Relaxed crystal structures

NiV2O5 (P-1), relaxed in r2SCAN+U:
{"group": "P-1", "cell": {"a": 7.591, "b": 8.38, "c": 5.935, "alpha": 89.95, "beta": 100.72, "gamma": 106.18}, "sites": [["V", "2i", 0.3174, 0.7022, 0.458], ["Ni", "2i", 0.2971, 0.7011, 0.9531], ["V", "2i", 0.0911, 0.3883, 0.6519], ["Ni", "2i", 0.1035, 0.9143, 0.1599], ["V", "2i", 0.2972, 0.0622, 0.7069], ["V", "2i", 0.2904, 0.3321, 0.1929], ["O", "2i", 0.1106, 0.154, 0.135], ["O", "2i", 0.1177, 0.6786, 0.1911], ["O", "2i", 0.2785, 0.4508, 0.9595], ["O", "2i", 0.2853, 0.9409, 0.9355], ["O", "2i", 0.1152, 0.1528, 0.6611], ["O", "2i", 0.1201, 0.6238, 0.6374], ["O", "2i", 0.2808, 0.4438, 0.434], ["O", "2i", 0.2899, 0.9429, 0.4704], ["O", "2i", 0.499, 0.2765, 0.2476], ["O", "2i", 0.5032, 0.2264, 0.7498]]}

NiV2O5 (Cc), relaxed in r2SCAN+U:
{"group": "Cc", "cell": {"a": 9.916, "b": 5.008, "c": 6.989, "beta": 111.46}, "sites": [["Ni", "4a", 0.13, 0.4872, 0.21], ["V", "4a", 0.8731, 0.4909, 0.7688], ["V", "4a", -0.0076, -0.0197, -0.0152], ["O", "4a", 0.9988, 0.8069, 0.2519], ["O", "4a", 0.084, 0.3262, 0.4416], ["O", "4a", 0.9205, 0.6641, 0.5451], ["O", "4a", 0.2011, 0.8727, 0.6524], ["O", "4a", 0.8219, 0.1564, 0.3506]]}

NiV2O5 (Cmcm), relaxed in r2SCAN+U:
{"group": "Cmcm", "cell": {"a": 3.816, "b": 9.312, "c": 9.88}, "sites": [["Ni", "4c", 0, 0.1913, 0.25], ["V", "8f", 0, 0.1414, 0.5717], ["O", "4c", 0, 0.7632, 0.25], ["O", "8f", 0, 0.0357, 0.1151], ["O", "8f", 0, 0.3082, 0.0635]]}

NiV2O5 (P-1), relaxed in r2SCAN+U:
{"group": "P-1", "cell": {"a": 7.551, "b": 8.435, "c": 5.867, "alpha": 90.85, "beta": 100.31, "gamma": 106.12}, "sites": [["Ni", "2i", 0.3234, 0.704, 0.4604], ["V", "2i", 0.2863, 0.6971, 0.9536], ["V", "2i", 0.0856, 0.3848, 0.6497], ["Ni", "2i", 0.104, 0.9154, 0.1608], ["V", "2i", 0.2973, 0.0635, 0.7048], ["V", "2i", 0.2924, 0.3309, 0.1944], ["O", "2i", 0.1121, 0.1533, 0.1352], ["O", "2i", 0.1166, 0.6781, 0.1738], ["O", "2i", 0.2741, 0.4509, 0.9612], ["O", "2i", 0.2821, 0.9372, 0.9301], ["O", "2i", 0.1131, 0.1523, 0.658], ["O", "2i", 0.1175, 0.6216, 0.6516], ["O", "2i", 0.2819, 0.4392, 0.4393], ["O", "2i", 0.2933, 0.9474, 0.4648], ["O", "2i", 0.5023, 0.2772, 0.2324], ["O", "2i", 0.5027, 0.227, 0.7646]]}

NiV2O5 (C2/c), relaxed in r2SCAN+U:
{"group": "C2/c", "cell": {"a": 9.898, "b": 5.073, "c": 6.928, "beta": 111.58}, "sites": [["Ni", "4a", 0, 0, 0], ["V", "8f", 0.1323, 0.5132, 0.2263], ["O", "4e", 0, 0.7877, 0.25], ["O", "8f", 0.0799, 0.3511, 0.4405], ["O", "8f", 0.2004, 0.837, 0.6706]]}

NiV2O5 (P-1), relaxed in r2SCAN+U:
{"group": "P-1", "cell": {"a": 7.632, "b": 8.392, "c": 5.854, "alpha": 89.69, "beta": 78.38, "gamma": 106.19}, "sites": [["Ni", "2i", 0.327, 0.7065, 0.2957], ["V", "2i", 0.2924, 0.6991, 0.8087], ["V", "2i", 0.0822, 0.3878, 0.6114], ["Ni", "2i", 0.1042, 0.9145, 0.1058], ["V", "2i", 0.2928, 0.0664, 0.5504], ["V", "2i", 0.2862, 0.3294, 0.0583], ["O", "2i", 0.107, 0.1524, 0.085], ["O", "2i", 0.1217, 0.6773, 0.1116], ["O", "2i", 0.2738, 0.4487, 0.8231], ["O", "2i", 0.2862, 0.9433, 0.7893], ["O", "2i", 0.1091, 0.1548, 0.6032], ["O", "2i", 0.1228, 0.6272, 0.5927], ["O", "2i", 0.2737, 0.4393, 0.3039], ["O", "2i", 0.2888, 0.9486, 0.3168], ["O", "2i", 0.4954, 0.2755, 0.0136], ["O", "2i", 0.4977, 0.2303, 0.4866]]}
